Relaxed structures: Imm2 Cu2SnTe3(010) on Pnma YCuS2(001)

6 cells of Cu2SnTe3(010) on 3 of YCuS2(001), with [001] along [010]; the film is strained by +2.7% and −2.4% in the plane and +0.5% along its normal. The learned potential PET-MAD placed the film on the substrate, for up to three pairs of terminations. DFT then relaxed up to 6 Å on each side of the interface, with the rest of the substrate held and the rest of the film rigid, and the same atoms of each slab alone.

The interface (60 Cu, 72 S, 12 Sn, 36 Te and 36 Y atoms), relaxed in r2SCAN+rVV10:
216
Lattice="11.7902 0 0 0 13.3977 0 0 0 46.08" pbc="T T F"
Cu 2.939 6.168 6.833
Cu 6.869 6.168 6.833
Cu 10.799 6.168 6.833
S 2.943 3.986 7.13
S 6.873 3.986 7.13
S 10.803 3.986 7.13
S 0.977 7.311 7.223
S 4.907 7.311 7.223
S 8.837 7.311 7.223
Y 0.978 4.747 8.644
Y 4.908 4.747 8.644
Y 8.838 4.747 8.644
Y 2.943 8.264 8.905
Y 6.873 8.264 8.905
Y 10.803 8.264 8.905
Cu 0.983 0.521 9.972
Cu 4.913 0.521 9.972
Cu 8.843 0.521 9.972
S 0.977 9.412 10.266
S 4.907 9.412 10.266
S 8.837 9.412 10.266
S 2.948 12.848 10.346
S 6.878 12.848 10.346
S 10.808 12.848 10.346
S 0.981 2.71 10.415
S 4.911 2.71 10.415
S 8.841 2.71 10.415
S 2.945 6.092 10.363
S 6.875 6.092 10.363
S 10.805 6.092 10.363
Cu 0.977 7.266 11.157
Cu 4.907 7.266 11.157
Cu 8.837 7.266 11.157
Y 0.982 11.582 11.891
Y 4.912 11.582 11.891
Y 8.842 11.582 11.891
Y 2.946 1.8 11.979
Y 6.876 1.8 11.979
Y 10.806 1.8 11.979
Cu 2.948 6.092 12.702
Cu 6.878 6.092 12.702
Cu 10.808 6.092 12.702
S 2.948 10.664 13.422
S 6.878 10.664 13.422
S 10.808 10.664 13.422
S 0.983 0.514 13.475
S 4.913 0.514 13.475
S 8.843 0.514 13.475
S 0.983 7.213 13.501
S 4.913 7.213 13.501
S 8.843 7.213 13.501
S 2.948 3.965 13.554
S 6.878 3.965 13.554
S 10.808 3.965 13.554
Cu 2.948 12.78 14.279
Cu 6.878 12.78 14.279
Cu 10.808 12.78 14.279
Y 2.948 8.492 15.017
Y 6.878 8.492 15.017
Y 10.808 8.492 15.017
Y 0.983 4.905 15.074
Y 4.913 4.905 15.074
Y 8.843 4.905 15.074
Cu 0.983 0.618 15.812
Cu 4.913 0.618 15.812
Cu 8.843 0.618 15.812
S 0.983 9.433 16.537
S 4.913 9.433 16.537
S 8.843 9.433 16.537
S 2.948 6.185 16.59
S 6.878 6.185 16.59
S 10.808 6.185 16.59
S 2.948 12.884 16.616
S 6.878 12.884 16.616
S 10.808 12.884 16.616
S 0.983 2.734 16.669
S 4.913 2.734 16.669
S 8.843 2.734 16.669
Cu 0.983 7.317 17.394
Cu 4.913 7.317 17.394
Cu 8.843 7.317 17.394
Y 0.983 11.604 18.132
Y 4.913 11.604 18.132
Y 8.843 11.604 18.132
Y 2.948 1.793 18.188
Y 6.878 1.793 18.188
Y 10.808 1.793 18.188
Cu 2.948 6.081 18.926
Cu 6.878 6.081 18.926
Cu 10.808 6.081 18.926
S 0.983 0.514 19.704
S 4.913 0.514 19.704
S 8.843 0.514 19.704
S 0.983 7.213 19.73
S 4.913 7.213 19.73
S 8.843 7.213 19.73
S 2.948 10.664 19.651
S 6.878 10.664 19.651
S 10.808 10.664 19.651
S 2.948 3.965 19.783
S 6.878 3.965 19.783
S 10.808 3.965 19.783
Cu 2.952 12.794 20.476
Cu 6.891 12.789 20.513
Cu 10.8 12.795 20.499
Y 2.948 8.483 21.221
Y 6.869 8.479 21.216
Y 10.811 8.485 21.225
Y 0.981 4.9 21.316
Y 4.914 4.899 21.317
Y 8.842 4.879 21.336
Cu 0.965 0.627 22.036
Cu 4.954 0.623 22.028
Cu 8.827 0.675 22.074
S 8.83 9.414 22.694
S 0.998 9.413 22.751
S 4.902 9.402 22.755
S 2.946 12.807 22.789
S 6.858 12.884 22.849
S 10.811 12.902 22.838
S 2.946 6.158 22.879
S 6.879 6.165 22.876
S 10.807 6.167 22.874
S 0.965 2.746 22.966
S 5.004 2.744 22.96
S 8.837 2.762 23.083
Cu 8.843 7.234 23.227
Cu 0.982 7.223 23.252
Cu 4.912 7.214 23.255
Y 3.001 1.602 24.241
Y 8.83 11.534 24.333
Y 10.832 1.635 24.438
Y 6.866 1.625 24.499
Y 0.926 11.468 24.473
Y 4.864 11.462 24.468
S 10.701 10.403 25.681
S 1.097 0.543 25.792
S 6.907 10.528 25.786
S 4.849 0.454 25.891
S 8.882 0.47 26.057
S 2.903 10.578 26.065
Cu 6.775 12.72 26.469
Cu 2.932 12.788 26.459
Cu 10.465 12.383 26.668
Te 6.426 3.371 27.708
Te 0.257 3.394 27.839
Te 0.407 7.793 27.844
Te 6.106 7.633 27.863
Cu 7.754 1.218 27.972
Cu 7.181 9.909 28.027
Cu 1.764 9.993 27.983
Cu 1.351 1.086 28.106
Cu 1.343 5.576 28.526
Cu 7.335 5.559 28.548
Te 0.357 12.165 28.559
Te 6.757 12.289 28.963
Te 2.956 1.131 30.127
Sn 4.94 3.243 30.151
Te 8.848 9.845 30.153
Te 8.947 1.164 30.299
Sn 10.787 3.325 30.326
Te 3.11 5.467 30.306
Sn 4.858 7.731 30.304
Sn 10.847 7.801 30.255
Te 2.991 9.912 30.252
Te 9.044 5.575 30.367
Sn 4.603 12.233 30.636
Sn 10.479 12.154 30.702
Cu 1.763 1.075 32.466
Cu 7.606 1.079 32.537
Cu 1.774 5.511 32.508
Cu 7.63 5.517 32.53
Cu 1.734 9.955 32.514
Cu 7.645 9.958 32.477
Te 6.334 3.305 32.597
Te 0.481 7.72 32.649
Te 6.347 7.738 32.648
Te 0.494 3.301 32.659
Te 0.533 12.222 32.756
Te 6.394 12.21 32.765
Te 3.407 1.049 34.469
Te 9.302 1.049 34.469
Te 3.407 5.515 34.469
Te 9.302 5.515 34.469
Te 3.407 9.981 34.469
Te 9.302 9.981 34.469
Cu 4.683 3.281 34.579
Cu 10.578 3.281 34.579
Cu 4.683 7.747 34.579
Cu 10.578 7.747 34.579
Cu 4.683 12.213 34.579
Cu 10.578 12.213 34.579
Sn 1.905 1.052 36.825
Sn 7.8 1.052 36.825
Te 0.118 3.287 36.792
Te 6.013 3.287 36.792
Sn 1.905 5.518 36.825
Sn 7.8 5.518 36.825
Te 0.118 7.753 36.792
Te 6.013 7.753 36.792
Sn 1.905 9.984 36.825
Sn 7.8 9.984 36.825
Te 0.118 12.219 36.792
Te 6.013 12.219 36.792
Cu 4.203 3.281 38.56
Cu 10.098 3.281 38.56
Cu 4.203 7.747 38.56
Cu 10.098 7.747 38.56
Cu 4.203 12.213 38.56
Cu 10.098 12.213 38.56
Te 3.22 1.05 39.236
Te 9.115 1.05 39.236
Te 3.22 5.516 39.236
Te 9.115 5.516 39.236
Te 3.22 9.982 39.236
Te 9.115 9.982 39.236

The strained slab of Imm2 Cu2SnTe3(010) alone (24 Cu, 12 Sn and 36 Te atoms), relaxed in r2SCAN+rVV10:
72
Lattice="11.7902 0 0 0 13.3977 0 0 0 25.6" pbc="T T F"
Te 0.29 3.277 7.143
Te 6.185 3.277 7.143
Te 0.29 7.743 7.144
Te 6.186 7.743 7.144
Te 0.29 12.209 7.143
Te 6.186 12.209 7.144
Cu 1.264 1.044 7.83
Cu 7.16 1.044 7.83
Cu 1.264 5.51 7.83
Cu 7.16 5.51 7.83
Cu 1.264 9.976 7.83
Cu 7.16 9.975 7.83
Sn 4.854 3.278 9.545
Sn 10.749 3.278 9.545
Sn 4.854 7.744 9.545
Sn 10.749 7.744 9.545
Sn 4.853 12.21 9.545
Sn 10.748 12.21 9.545
Te 3.061 1.045 9.592
Te 8.956 1.045 9.592
Te 3.061 5.511 9.592
Te 8.956 5.511 9.592
Te 3.061 9.977 9.592
Te 8.956 9.977 9.592
Cu 1.727 1.044 11.791
Cu 7.622 1.044 11.791
Cu 1.727 5.51 11.791
Cu 7.622 5.51 11.791
Cu 1.727 9.976 11.791
Cu 7.622 9.975 11.791
Te 0.463 3.277 11.891
Te 6.358 3.277 11.891
Te 0.463 7.743 11.891
Te 6.358 7.743 11.891
Te 0.463 12.209 11.891
Te 6.358 12.209 11.891
Te 3.409 1.042 13.721
Te 9.305 1.042 13.721
Te 3.409 5.508 13.721
Te 9.305 5.508 13.721
Te 3.409 9.974 13.721
Te 9.305 9.974 13.721
Cu 4.686 3.273 13.831
Cu 10.581 3.273 13.831
Cu 4.686 7.739 13.831
Cu 10.581 7.739 13.831
Cu 4.686 12.205 13.831
Cu 10.581 12.205 13.831
Te 0.12 3.28 16.044
Te 6.016 3.28 16.044
Te 0.12 7.746 16.044
Te 6.016 7.746 16.044
Te 0.12 12.212 16.044
Te 6.016 12.212 16.044
Sn 1.907 1.045 16.076
Sn 7.802 1.045 16.076
Sn 1.907 5.51 16.076
Sn 7.802 5.51 16.076
Sn 1.907 9.976 16.076
Sn 7.802 9.976 16.076
Cu 4.206 3.274 17.811
Cu 10.101 3.274 17.811
Cu 4.206 7.74 17.811
Cu 10.101 7.74 17.811
Cu 4.206 12.206 17.811
Cu 10.101 12.206 17.811
Te 3.223 1.043 18.488
Te 9.118 1.043 18.488
Te 3.223 5.509 18.488
Te 9.118 5.509 18.488
Te 3.223 9.975 18.488
Te 9.118 9.975 18.488
